Relaxed structures from a DFT study of an adlayer of NH2 on Ni-terminated δ-Ni2Si(100) (axes b < a < c)

They can include metastable forms and reference structures, such as a clean host or a free molecule. Learned potentials proposed many of the starting structures, and made any amorphous part.

A slab (H2NNi48Si24), relaxed in rev-vdW-DF2 with the first 32 atoms held:
75
Lattice="10.2355 0 0 -0.551 10.2207 0 0 0 22.5" pbc="T T F"
Ni 0.311 1.679 6
Ni 7.85 4.234 6
Ni 5.154 6.789 6
Ni 2.457 9.344 6
Ni 4.737 0.949 6.646
Ni 2.041 3.504 6.646
Ni 9.58 6.059 6.646
Ni 6.883 8.614 6.646
Si 9.008 0.055 6.872
Si 6.311 2.61 6.872
Si 3.615 5.165 6.872
Si 0.918 7.72 6.872
Si 2.542 1.332 7.232
Si -0.155 3.887 7.232
Si 7.384 6.443 7.232
Si 4.687 8.998 7.232
Ni 8.507 2.226 7.459
Ni 5.81 4.782 7.459
Ni 3.114 7.337 7.459
Ni 0.417 9.892 7.459
Ni 6.777 0.401 8.104
Ni 4.081 2.956 8.104
Ni 1.384 5.511 8.104
Ni 8.923 8.067 8.104
Ni 0.762 2.154 8.508
Ni 8.3 4.709 8.508
Ni 5.604 7.264 8.508
Ni 2.907 9.819 8.508
Ni 9.268 0.329 9.154
Ni 6.571 2.884 9.154
Ni 3.874 5.439 9.154
Ni 1.178 7.994 9.154
Si 4.994 1.225 9.348
Si 2.303 3.775 9.348
Si 9.838 6.332 9.325
Si 7.141 8.887 9.325
Si 8.725 2.474 9.791
Si 6.031 5.015 9.781
Si 3.349 7.568 9.791
Si 0.642 10.129 9.789
Ni 2.767 1.57 9.926
Ni 0.08 4.131 9.913
Ni 7.623 6.695 9.925
Ni 4.918 9.245 9.913
Ni 7.191 0.837 10.534
Ni 4.476 3.373 10.522
Ni 1.797 5.948 10.534
Ni 9.344 8.511 10.556
Ni 0.328 1.713 11.047
Ni 2.49 9.363 11.047
Ni 7.888 4.307 11.07
Ni 5.224 6.83 11.07
Ni 4.707 0.903 11.576
Ni 1.997 3.471 11.576
Ni 9.547 6.074 11.551
Ni 6.899 8.582 11.551
Si 8.947 0.009 12.22
Si 2.509 1.297 12.25
Ni 8.458 2.215 12.214
Si -0.192 3.893 12.237
Ni 5.733 4.699 12.176
Ni 3.105 7.287 12.214
Si 0.876 7.657 12.22
Si 4.695 8.961 12.237
Ni 0.383 9.856 12.221
Si 6.219 2.507 12.299
Si 3.517 5.067 12.299
Si 7.31 6.364 12.262
Ni 6.752 0.34 12.889
Ni 4.017 2.889 12.898
Ni 1.325 5.483 12.889
Ni 8.92 8.064 12.977
N 7.742 6.822 13.984
H 8.219 6.105 14.538
H 7.001 7.261 14.538

A slab (H2NNi48Si24), relaxed in rev-vdW-DF2 with the first 32 atoms held:
75
Lattice="10.2355 0 0 -0.551 10.2207 0 0 0 22.5" pbc="T T F"
Ni 0.311 1.679 6
Ni 7.85 4.234 6
Ni 5.154 6.789 6
Ni 2.457 9.344 6
Ni 4.737 0.949 6.646
Ni 2.041 3.504 6.646
Ni 9.58 6.059 6.646
Ni 6.883 8.614 6.646
Si 9.008 0.055 6.872
Si 6.311 2.61 6.872
Si 3.615 5.165 6.872
Si 0.918 7.72 6.872
Si 2.542 1.332 7.232
Si -0.155 3.887 7.232
Si 7.384 6.443 7.232
Si 4.687 8.998 7.232
Ni 8.507 2.226 7.459
Ni 5.81 4.782 7.459
Ni 3.114 7.337 7.459
Ni 0.417 9.892 7.459
Ni 6.777 0.401 8.104
Ni 4.081 2.956 8.104
Ni 1.384 5.511 8.104
Ni 8.923 8.067 8.104
Ni 0.762 2.154 8.508
Ni 8.3 4.709 8.508
Ni 5.604 7.264 8.508
Ni 2.907 9.819 8.508
Ni 9.268 0.329 9.154
Ni 6.571 2.884 9.154
Ni 3.874 5.439 9.154
Ni 1.178 7.994 9.154
Si 4.999 1.218 9.358
Si 2.3 3.781 9.353
Si 9.842 6.334 9.353
Si 7.137 8.89 9.358
Si 8.738 2.471 9.787
Si 6.03 5.025 9.789
Si 3.337 7.572 9.793
Si 0.648 10.124 9.789
Ni 2.776 1.58 9.925
Ni 0.082 4.138 9.929
Ni 7.619 6.69 9.925
Ni 4.917 9.24 9.955
Ni 7.195 0.842 10.521
Ni 4.503 3.377 10.536
Ni 9.32 8.511 10.536
Ni 1.824 5.976 10.567
Ni 0.346 1.689 11.045
Ni 7.858 4.269 11.045
Ni 5.195 6.864 11.013
Ni 2.529 9.39 11.013
Ni 4.726 0.929 11.607
Ni 1.999 3.447 11.579
Ni 9.525 6.014 11.579
Ni 6.863 8.602 11.608
Ni 8.483 2.201 12.194
Ni 5.744 4.785 12.2
Ni 0.424 9.826 12.2
Si 2.537 1.29 12.262
Si 6.246 2.587 12.3
Si -0.189 3.852 12.258
Si 3.503 5.062 12.251
Si 7.342 6.436 12.262
Ni 3.047 7.267 12.268
Si 0.82 7.603 12.251
Si 4.73 9.044 12.33
Si 8.438 10.209 12.3
Ni 6.814 0.44 12.88
Ni 4.032 2.92 12.906
Ni 1.301 5.423 12.919
Ni 8.888 8.016 12.906
N 3.966 8.242 13.762
H 4.563 7.651 14.347
H 3.339 8.808 14.341

A slab (H8N4Ni48Si24), relaxed in rev-vdW-DF2 with the first 32 atoms held:
84
Lattice="10.2355 0 0 -0.551 10.2207 0 0 0 22.5" pbc="T T F"
Ni 0.311 1.679 6
Ni 7.85 4.234 6
Ni 5.154 6.789 6
Ni 2.457 9.344 6
Ni 4.737 0.949 6.646
Ni 2.041 3.504 6.646
Ni 9.58 6.059 6.646
Ni 6.883 8.614 6.646
Si 9.008 0.055 6.872
Si 6.311 2.61 6.872
Si 3.615 5.165 6.872
Si 0.918 7.72 6.872
Si 2.542 1.332 7.232
Si -0.155 3.887 7.232
Si 7.384 6.443 7.232
Si 4.687 8.998 7.232
Ni 8.507 2.226 7.459
Ni 5.81 4.782 7.459
Ni 3.114 7.337 7.459
Ni 0.417 9.892 7.459
Ni 6.777 0.401 8.104
Ni 4.081 2.956 8.104
Ni 1.384 5.511 8.104
Ni 8.923 8.067 8.104
Ni 0.762 2.154 8.508
Ni 8.3 4.709 8.508
Ni 5.604 7.264 8.508
Ni 2.907 9.819 8.508
Ni 9.268 0.329 9.154
Ni 6.571 2.884 9.154
Ni 3.874 5.439 9.154
Ni 1.178 7.994 9.154
Si 4.994 1.216 9.347
Si 2.294 3.775 9.347
Si 9.836 6.326 9.347
Si 7.136 8.885 9.346
Si 8.744 2.476 9.785
Si 6.035 5.019 9.775
Si 3.35 7.587 9.785
Si 0.642 10.13 9.775
Ni 2.776 1.579 9.929
Ni 0.081 4.136 9.938
Ni 7.618 6.69 9.929
Ni 4.923 9.246 9.938
Ni 7.213 0.861 10.534
Ni 4.471 3.368 10.536
Ni 1.819 5.971 10.534
Ni 9.313 8.479 10.536
Ni 0.367 1.727 11.034
Ni 7.895 4.292 11.034
Ni 5.209 6.837 11.034
Ni 2.502 9.402 11.034
Ni 4.684 0.926 11.593
Ni 2.021 3.45 11.593
Ni 9.526 6.037 11.593
Ni 6.864 8.56 11.593
Ni 8.455 2.172 12.218
Si 6.236 2.539 12.184
Ni 5.753 4.721 12.168
Si 3.548 5.086 12.185
Ni 3.061 7.282 12.219
Si 0.843 7.649 12.184
Ni 0.36 9.831 12.168
Si 8.39 10.196 12.185
Si 2.468 1.255 12.301
Si -0.127 3.917 12.321
Si 7.31 6.366 12.302
Si 4.716 9.027 12.321
Ni 6.774 0.398 12.869
Ni 1.381 5.508 12.869
Ni 4.08 2.955 12.976
Ni 8.922 8.065 12.977
N 9.339 3.104 13.765
N 3.947 8.213 13.765
N 2.932 1.743 14.033
N 7.774 6.853 14.033
H 9.897 2.467 14.34
H 8.675 3.625 14.342
H 4.505 7.576 14.339
H 3.283 8.734 14.344
H 3.436 1.056 14.598
H 2.22 2.209 14.6
H 8.278 6.167 14.599
H 7.062 7.32 14.6

A slab (H8N4Ni48Si24), relaxed in rev-vdW-DF2 with the first 32 atoms held:
84
Lattice="10.2355 0 0 -0.551 10.2207 0 0 0 22.5" pbc="T T F"
Ni 0.311 1.679 6
Ni 7.85 4.234 6
Ni 5.154 6.789 6
Ni 2.457 9.344 6
Ni 4.737 0.949 6.646
Ni 2.041 3.504 6.646
Ni 9.58 6.059 6.646
Ni 6.883 8.614 6.646
Si 9.008 0.055 6.872
Si 6.311 2.61 6.872
Si 3.615 5.165 6.872
Si 0.918 7.72 6.872
Si 2.542 1.332 7.232
Si -0.155 3.887 7.232
Si 7.384 6.443 7.232
Si 4.687 8.998 7.232
Ni 8.507 2.226 7.459
Ni 5.81 4.782 7.459
Ni 3.114 7.337 7.459
Ni 0.417 9.892 7.459
Ni 6.777 0.401 8.104
Ni 4.081 2.956 8.104
Ni 1.384 5.511 8.104
Ni 8.923 8.067 8.104
Ni 0.762 2.154 8.508
Ni 8.3 4.709 8.508
Ni 5.604 7.264 8.508
Ni 2.907 9.819 8.508
Ni 9.268 0.329 9.154
Ni 6.571 2.884 9.154
Ni 3.874 5.439 9.154
Ni 1.178 7.994 9.154
Si 4.99 1.221 9.319
Si 2.289 3.774 9.339
Si 9.836 6.322 9.338
Si 7.141 8.882 9.319
Si 8.732 2.464 9.789
Si 6.032 5.021 9.779
Si 3.346 7.582 9.781
Si 0.645 10.126 9.78
Ni 2.772 1.579 9.917
Ni 0.066 4.121 9.931
Ni 7.618 6.686 9.917
Ni 4.929 9.252 9.905
Ni 4.46 3.384 10.537
Ni 1.778 5.927 10.501
Ni 9.33 8.468 10.537
Ni 7.204 0.851 10.571
Ni 0.365 1.74 11.034
Ni 7.908 4.291 11.034
Ni 5.204 6.827 11.094
Ni 2.492 9.397 11.094
Ni 4.699 0.916 11.538
Ni 6.853 8.573 11.538
Ni 2.029 3.472 11.583
Ni 9.548 6.046 11.583
Si 6.232 2.513 12.14
Si 8.365 10.192 12.14
Ni 8.439 2.155 12.234
Ni 5.769 4.698 12.174
Ni 3.056 7.276 12.156
Si 4.624 8.93 12.244
Ni 0.336 9.846 12.175
Si 2.462 1.273 12.27
Si -0.128 3.916 12.312
Si 3.567 5.089 12.263
Si 7.329 6.36 12.27
Si 0.845 7.668 12.264
Ni 1.395 5.523 12.856
Ni 6.733 0.354 12.965
Ni 4.094 2.922 12.964
Ni 8.889 8.078 12.964
N 9.335 3.101 13.761
N 2.897 1.744 14.013
N 7.777 6.818 14.012
N 5.023 9.353 14.007
H 9.898 2.472 14.339
H 8.677 3.628 14.34
H 2.182 2.251 14.54
H 8.323 6.132 14.537
H 3.306 1.023 14.614
H 7.036 7.187 14.614
H 5.466 8.617 14.561
H 4.263 9.756 14.56

A slab (H8N4Ni48Si24), relaxed in rev-vdW-DF2 with the first 32 atoms held:
84
Lattice="10.2355 0 0 -0.551 10.2207 0 0 0 22.5" pbc="T T F"
Ni 0.311 1.679 6
Ni 7.85 4.234 6
Ni 5.154 6.789 6
Ni 2.457 9.344 6
Ni 4.737 0.949 6.646
Ni 2.041 3.504 6.646
Ni 9.58 6.059 6.646
Ni 6.883 8.614 6.646
Si 9.008 0.055 6.872
Si 6.311 2.61 6.872
Si 3.615 5.165 6.872
Si 0.918 7.72 6.872
Si 2.542 1.332 7.232
Si -0.155 3.887 7.232
Si 7.384 6.443 7.232
Si 4.687 8.998 7.232
Ni 8.507 2.226 7.459
Ni 5.81 4.782 7.459
Ni 3.114 7.337 7.459
Ni 0.417 9.892 7.459
Ni 6.777 0.401 8.104
Ni 4.081 2.956 8.104
Ni 1.384 5.511 8.104
Ni 8.923 8.067 8.104
Ni 0.762 2.154 8.508
Ni 8.3 4.709 8.508
Ni 5.604 7.264 8.508
Ni 2.907 9.819 8.508
Ni 9.268 0.329 9.154
Ni 6.571 2.884 9.154
Ni 3.874 5.439 9.154
Ni 1.178 7.994 9.154
Si 4.999 1.212 9.34
Si 2.297 3.775 9.325
Si 9.829 6.334 9.34
Si 7.135 8.88 9.388
Si 8.744 2.466 9.776
Si 6.038 5.018 9.79
Si 3.337 7.577 9.79
Si 0.644 10.142 9.776
Ni 2.788 1.588 9.917
Ni 0.088 4.147 9.917
Ni 7.607 6.679 9.948
Ni 4.912 9.233 9.948
Ni 7.185 0.803 10.506
Ni 9.303 8.495 10.506
Ni 4.522 3.397 10.575
Ni 1.801 5.976 10.575
Ni 7.892 4.289 11.033
Ni 5.21 6.849 10.988
Ni 2.51 9.389 11.034
Ni 0.355 1.725 11.091
Ni 1.996 3.458 11.547
Ni 4.691 0.934 11.581
Ni 9.567 6.012 11.581
Ni 6.839 8.568 11.663
Si 3.521 5.066 12.088
Ni 8.442 2.179 12.153
Si 6.229 2.555 12.188
Ni 5.725 4.743 12.245
Ni 3.08 7.249 12.245
Si 0.867 7.635 12.186
Ni 0.373 9.825 12.153
Si 2.481 1.251 12.274
Si 10.002 3.823 12.274
Si 7.43 6.45 12.335
Si 4.692 9.045 12.334
Si 8.397 10.212 12.335
Ni 6.767 0.439 12.875
Ni 8.961 8.059 12.875
Ni 4.024 2.945 12.98
Ni 1.375 5.455 12.979
N 6.695 5.596 13.78
N 3.881 8.264 13.779
N 2.904 1.7 14.025
N 0.19 4.273 14.025
H 7.256 4.902 14.28
H 3.159 8.788 14.28
H 6.143 6.143 14.444
H 4.458 7.743 14.444
H 3.438 1.014 14.565
H 2.151 2.075 14.608
H 0.602 3.543 14.613
H 9.712 4.772 14.561

A slab (H8N4Ni48Si24), relaxed in rev-vdW-DF2 with the first 32 atoms held:
84
Lattice="10.2355 0 0 -0.551 10.2207 0 0 0 22.5" pbc="T T F"
Ni 0.311 1.679 6
Ni 7.85 4.234 6
Ni 5.154 6.789 6
Ni 2.457 9.344 6
Ni 4.737 0.949 6.646
Ni 2.041 3.504 6.646
Ni 9.58 6.059 6.646
Ni 6.883 8.614 6.646
Si 9.008 0.055 6.872
Si 6.311 2.61 6.872
Si 3.615 5.165 6.872
Si 0.918 7.72 6.872
Si 2.542 1.332 7.232
Si -0.155 3.887 7.232
Si 7.384 6.443 7.232
Si 4.687 8.998 7.232
Ni 8.507 2.226 7.459
Ni 5.81 4.782 7.459
Ni 3.114 7.337 7.459
Ni 0.417 9.892 7.459
Ni 6.777 0.401 8.104
Ni 4.081 2.956 8.104
Ni 1.384 5.511 8.104
Ni 8.923 8.067 8.104
Ni 0.762 2.154 8.508
Ni 8.3 4.709 8.508
Ni 5.604 7.264 8.508
Ni 2.907 9.819 8.508
Ni 9.268 0.329 9.154
Ni 6.571 2.884 9.154
Ni 3.874 5.439 9.154
Ni 1.178 7.994 9.154
Si 4.991 1.217 9.31
Si 2.294 3.772 9.31
Si 9.833 6.327 9.31
Si 7.136 8.882 9.31
Si 8.731 2.463 9.784
Si 6.034 5.018 9.784
Si 3.338 7.573 9.784
Si 0.641 10.129 9.783
Ni 2.771 1.575 9.902
Ni 0.074 4.13 9.902
Ni 7.613 6.685 9.902
Ni 4.917 9.24 9.902
Ni 7.173 0.819 10.537
Ni 4.476 3.374 10.537
Ni 1.78 5.929 10.537
Ni 9.318 8.485 10.537
Ni 0.357 1.728 11.094
Ni 7.897 4.283 11.094
Ni 5.2 6.838 11.094
Ni 2.503 9.393 11.094
Ni 4.715 0.927 11.527
Ni 2.018 3.483 11.527
Ni 9.558 6.038 11.527
Ni 6.861 8.593 11.527
Si 2.478 1.268 12.239
Ni 8.441 2.157 12.185
Si 6.235 2.53 12.198
Si 10.017 3.824 12.239
Ni 5.745 4.713 12.185
Si 3.538 5.085 12.198
Si 7.321 6.379 12.239
Ni 3.048 7.267 12.185
Si 0.842 7.641 12.197
Si 4.624 8.934 12.239
Ni 0.351 9.823 12.185
Si 8.381 10.195 12.197
Ni 6.757 0.38 12.951
Ni 4.06 2.935 12.951
Ni 1.363 5.491 12.951
Ni 8.903 8.046 12.951
N 2.893 1.714 13.993
N 0.196 4.269 13.992
N 7.736 6.825 13.991
N 5.039 9.38 13.993
H 2.141 2.129 14.549
H 9.679 4.683 14.547
H 6.985 7.241 14.547
H 4.287 9.794 14.548
H 3.335 0.985 14.559
H 0.638 3.54 14.557
H 8.179 6.097 14.557
H 5.48 8.65 14.558

A slab (H12N6Ni48Si24), relaxed in rev-vdW-DF2 with the first 32 atoms held:
90
Lattice="10.2355 0 0 -0.551 10.2207 0 0 0 22.5" pbc="T T F"
Ni 0.311 1.679 6
Ni 7.85 4.234 6
Ni 5.154 6.789 6
Ni 2.457 9.344 6
Ni 4.737 0.949 6.646
Ni 2.041 3.504 6.646
Ni 9.58 6.059 6.646
Ni 6.883 8.614 6.646
Si 9.008 0.055 6.872
Si 6.311 2.61 6.872
Si 3.615 5.165 6.872
Si 0.918 7.72 6.872
Si 2.542 1.332 7.232
Si -0.155 3.887 7.232
Si 7.384 6.443 7.232
Si 4.687 8.998 7.232
Ni 8.507 2.226 7.459
Ni 5.81 4.782 7.459
Ni 3.114 7.337 7.459
Ni 0.417 9.892 7.459
Ni 6.777 0.401 8.104
Ni 4.081 2.956 8.104
Ni 1.384 5.511 8.104
Ni 8.923 8.067 8.104
Ni 0.762 2.154 8.508
Ni 8.3 4.709 8.508
Ni 5.604 7.264 8.508
Ni 2.907 9.819 8.508
Ni 9.268 0.329 9.154
Ni 6.571 2.884 9.154
Ni 3.874 5.439 9.154
Ni 1.178 7.994 9.154
Si 5 1.218 9.32
Si 9.842 6.328 9.319
Si 2.299 3.778 9.391
Si 7.141 8.889 9.391
Si 8.747 2.453 9.791
Si 6.006 5.035 9.782
Si 3.354 7.563 9.791
Si 0.613 10.145 9.782
Ni 2.787 1.571 9.921
Ni 0.073 4.136 9.923
Ni 7.629 6.682 9.921
Ni 4.916 9.246 9.924
Ni 4.484 3.333 10.525
Ni 9.326 8.444 10.525
Ni 7.184 0.833 10.553
Ni 1.79 5.943 10.553
Ni 0.459 1.823 11.02
Ni 5.301 6.933 11.02
Ni 7.818 4.266 11.057
Ni 2.425 9.377 11.056
Ni 4.688 0.884 11.547
Ni 9.53 5.995 11.546
Ni 2.087 3.537 11.656
Ni 6.929 8.647 11.656
Si 6.279 2.619 12.036
Si 0.885 7.73 12.035
Ni 8.522 2.087 12.144
Ni 3.129 7.198 12.144
Ni 5.618 4.801 12.192
Ni 0.224 9.912 12.191
Si 2.466 1.246 12.278
Si -0.121 3.923 12.29
Si 7.308 6.356 12.278
Si 4.721 9.033 12.291
Si 3.454 5.015 12.829
Si 8.296 10.125 12.829
Ni 6.629 0.531 12.979
Ni 4.166 2.837 12.958
Ni 1.236 5.642 12.979
Ni 9.008 7.947 12.958
N 9.322 3.073 13.714
N 3.927 8.185 13.715
N 2.945 1.684 14.025
N 7.788 6.793 14.025
H 9.94 2.532 14.326
H 8.648 3.617 14.263
H 4.545 7.644 14.329
H 3.253 8.73 14.262
N 7.949 0.186 14.447
N 2.555 5.295 14.446
H 3.427 0.961 14.566
H 2.206 2.104 14.597
H 8.272 6.072 14.564
H 7.051 7.213 14.598
H 8.166 1.014 15.005
H 2.773 6.122 15.006
H 2.445 4.486 15.061
H 7.29 9.597 15.062

A slab (H12N6Ni48Si24), relaxed in rev-vdW-DF2 with the first 32 atoms held:
90
Lattice="10.2355 0 0 -0.551 10.2207 0 0 0 22.5" pbc="T T F"
Ni 0.311 1.679 6
Ni 7.85 4.234 6
Ni 5.154 6.789 6
Ni 2.457 9.344 6
Ni 4.737 0.949 6.646
Ni 2.041 3.504 6.646
Ni 9.58 6.059 6.646
Ni 6.883 8.614 6.646
Si 9.008 0.055 6.872
Si 6.311 2.61 6.872
Si 3.615 5.165 6.872
Si 0.918 7.72 6.872
Si 2.542 1.332 7.232
Si -0.155 3.887 7.232
Si 7.384 6.443 7.232
Si 4.687 8.998 7.232
Ni 8.507 2.226 7.459
Ni 5.81 4.782 7.459
Ni 3.114 7.337 7.459
Ni 0.417 9.892 7.459
Ni 6.777 0.401 8.104
Ni 4.081 2.956 8.104
Ni 1.384 5.511 8.104
Ni 8.923 8.067 8.104
Ni 0.762 2.154 8.508
Ni 8.3 4.709 8.508
Ni 5.604 7.264 8.508
Ni 2.907 9.819 8.508
Ni 9.268 0.329 9.154
Ni 6.571 2.884 9.154
Ni 3.874 5.439 9.154
Ni 1.178 7.994 9.154
Si 2.287 3.766 9.265
Si 7.148 8.887 9.35
Si 4.993 1.212 9.369
Si 9.832 6.334 9.416
Si 8.712 2.47 9.801
Si 6.059 5.026 9.78
Si 3.324 7.599 9.764
Si 0.654 10.101 9.796
Ni 2.773 1.579 9.901
Ni 0.067 4.118 9.911
Ni 7.618 6.697 9.947
Ni 4.949 9.258 9.935
Ni 1.746 5.913 10.546
Ni 7.178 0.869 10.583
Ni 4.55 3.356 10.574
Ni 9.339 8.477 10.571
Ni 0.314 1.665 11.011
Ni 7.978 4.363 11.001
Ni 5.187 6.887 11.023
Ni 2.575 9.447 10.999
Ni 1.957 3.408 11.463
Ni 6.867 8.592 11.598
Ni 4.686 0.951 11.65
Si 3.647 5.215 11.748
Ni 9.65 6.046 11.727
Si 8.978 0.031 12.061
Ni 8.39 2.217 12.245
Ni 5.811 4.721 12.194
Ni 2.997 7.354 12.179
Ni 0.439 9.724 12.18
Si 2.542 1.354 12.276
Si 6.152 2.521 12.262
Si -0.116 3.907 12.302
Si 7.447 6.492 12.321
Si 4.629 8.947 12.306
Si 0.836 7.486 12.798
Ni 6.788 0.364 12.986
Ni 3.846 3.195 12.977
Ni 1.707 5.265 13.01
Ni 8.848 8.167 13.01
N 1.857 0.47 13.737
N 6.552 5.749 13.745
N 9.364 3.102 13.768
N 5.094 9.389 14.057
H 5.83 6.32 14.194
H 9.917 2.458 14.337
N 2.702 4.126 14.308
H 1.987 10.135 14.265
H 1.241 0.972 14.382
H 8.786 3.682 14.381
H 7.071 5.219 14.449
N -0.045 7.728 14.431
H 5.606 8.697 14.609
H 4.394 9.857 14.637
H 2.128 3.513 14.892
H 3.273 4.701 14.933
H -0.185 6.886 14.993
H 0.235 8.506 15.033

A slab (H12N6Ni48Si24), relaxed in rev-vdW-DF2 with the first 32 atoms held:
90
Lattice="10.2355 0 0 -0.551 10.2207 0 0 0 22.5" pbc="T T F"
Ni 0.311 1.679 6
Ni 7.85 4.234 6
Ni 5.154 6.789 6
Ni 2.457 9.344 6
Ni 4.737 0.949 6.646
Ni 2.041 3.504 6.646
Ni 9.58 6.059 6.646
Ni 6.883 8.614 6.646
Si 9.008 0.055 6.872
Si 6.311 2.61 6.872
Si 3.615 5.165 6.872
Si 0.918 7.72 6.872
Si 2.542 1.332 7.232
Si -0.155 3.887 7.232
Si 7.384 6.443 7.232
Si 4.687 8.998 7.232
Ni 8.507 2.226 7.459
Ni 5.81 4.782 7.459
Ni 3.114 7.337 7.459
Ni 0.417 9.892 7.459
Ni 6.777 0.401 8.104
Ni 4.081 2.956 8.104
Ni 1.384 5.511 8.104
Ni 8.923 8.067 8.104
Ni 0.762 2.154 8.508
Ni 8.3 4.709 8.508
Ni 5.604 7.264 8.508
Ni 2.907 9.819 8.508
Ni 9.268 0.329 9.154
Ni 6.571 2.884 9.154
Ni 3.874 5.439 9.154
Ni 1.178 7.994 9.154
Si 4.981 1.217 9.307
Si 2.294 3.771 9.327
Si 9.834 6.317 9.308
Si 7.128 8.873 9.332
Si 8.769 2.483 9.748
Si 0.659 10.168 9.748
Si 6.051 5.033 9.784
Si 3.352 7.59 9.784
Ni 2.785 1.592 9.935
Ni 0.092 4.145 9.935
Ni 7.624 6.691 9.933
Ni 4.922 9.251 9.933
Ni 7.2 0.867 10.537
Ni 9.365 8.514 10.537
Ni 4.478 3.439 10.55
Ni 1.845 5.933 10.55
Ni 7.914 4.215 11.05
Ni 5.237 6.878 10.986
Ni 2.435 9.407 11.05
Ni 0.298 1.665 11.14
Ni 4.716 0.914 11.559
Ni 1.985 3.444 11.565
Ni 9.545 6.035 11.559
Ni 6.873 8.604 11.622
Si 8.976 0.021 11.909
Si 6.243 2.586 11.925
Si 0.897 7.65 11.924
Si 3.52 5.065 12.127
Ni 5.742 4.758 12.222
Ni 3.094 7.267 12.223
Si 2.492 1.25 12.287
Si 10.001 3.833 12.286
Si 7.435 6.497 12.303
Si 4.739 9.052 12.303
Ni 8.44 2.186 12.489
Ni 0.381 9.823 12.489
Ni 4.085 2.93 12.932
Ni 1.357 5.514 12.932
Ni 6.81 0.46 12.971
Ni 8.98 8.103 12.971
N 6.716 5.638 13.75
N 3.918 8.289 13.75
N 3 1.717 14.026
N 0.207 4.363 14.026
N 7.749 1.568 14.24
H 3.229 8.856 14.25
N -0.197 9.098 14.239
H 7.318 4.979 14.251
H 6.163 6.182 14.416
H 4.491 7.767 14.417
H 3.538 1.023 14.551
H 2.274 2.113 14.63
H 0.643 3.658 14.627
H 9.719 4.859 14.553
H 7.194 2.238 14.776
H 0.501 8.576 14.774
H 8.43 1.132 14.864
H 9.567 9.753 14.866

A slab (H12N6Ni48Si24), relaxed in rev-vdW-DF2 with the first 32 atoms held:
90
Lattice="10.2355 0 0 -0.551 10.2207 0 0 0 22.5" pbc="T T F"
Ni 0.311 1.679 6
Ni 7.85 4.234 6
Ni 5.154 6.789 6
Ni 2.457 9.344 6
Ni 4.737 0.949 6.646
Ni 2.041 3.504 6.646
Ni 9.58 6.059 6.646
Ni 6.883 8.614 6.646
Si 9.008 0.055 6.872
Si 6.311 2.61 6.872
Si 3.615 5.165 6.872
Si 0.918 7.72 6.872
Si 2.542 1.332 7.232
Si -0.155 3.887 7.232
Si 7.384 6.443 7.232
Si 4.687 8.998 7.232
Ni 8.507 2.226 7.459
Ni 5.81 4.782 7.459
Ni 3.114 7.337 7.459
Ni 0.417 9.892 7.459
Ni 6.777 0.401 8.104
Ni 4.081 2.956 8.104
Ni 1.384 5.511 8.104
Ni 8.923 8.067 8.104
Ni 0.762 2.154 8.508
Ni 8.3 4.709 8.508
Ni 5.604 7.264 8.508
Ni 2.907 9.819 8.508
Ni 9.268 0.329 9.154
Ni 6.571 2.884 9.154
Ni 3.874 5.439 9.154
Ni 1.178 7.994 9.154
Si 4.989 1.209 9.297
Si 9.84 6.333 9.323
Si 2.29 3.767 9.355
Si 7.143 8.887 9.385
Si 8.755 2.463 9.742
Si 6.039 5.044 9.763
Si 3.342 7.562 9.805
Si 0.603 10.131 9.803
Ni 2.775 1.554 9.914
Ni 0.091 4.151 9.919
Ni 7.633 6.699 9.915
Ni 4.907 9.234 9.91
Ni 4.438 3.39 10.536
Ni 7.162 0.78 10.578
Ni 1.838 5.929 10.58
Ni 9.329 8.497 10.573
Ni 0.43 1.78 11.008
Ni 5.256 6.92 11.026
Ni 2.424 9.371 11.017
Ni 7.922 4.301 11.077
Ni 4.671 0.859 11.527
Ni 9.569 6.02 11.541
Ni 2.064 3.467 11.627
Ni 6.873 8.679 11.662
Si 6.332 2.651 11.773
Ni 8.538 2.124 12.067
Ni 5.748 4.798 12.134
Si 0.862 7.688 12.062
Ni 3.072 7.242 12.24
Si 2.549 1.334 12.287
Si -0.178 3.81 12.277
Si 3.538 5.022 12.325
Si 7.329 6.422 12.264
Si 4.71 9.017 12.283
Ni 0.216 9.871 12.27
Si 8.221 10.181 12.746
Ni 4.284 2.826 12.955
Ni 1.325 5.528 12.974
Ni 8.947 7.961 12.969
Ni 6.476 0.747 13.131
N 1.756 0.585 13.759
N 4.009 8.198 13.761
N 0.237 4.263 14.036
N 7.737 6.814 14.044
H 1.155 1.187 14.328
N 5.183 1.769 14.334
H 4.598 7.541 14.279
N 8.022 0.286 14.405
H 3.414 8.719 14.409
H 1.74 10.181 14.367
H 0.795 3.597 14.576
H 9.726 4.641 14.624
H 8.14 6.056 14.601
H 6.983 7.251 14.581
H 8.321 1.108 14.937
H 4.596 1.154 14.904
H 5.747 2.33 14.981
H 7.352 9.713 15.041
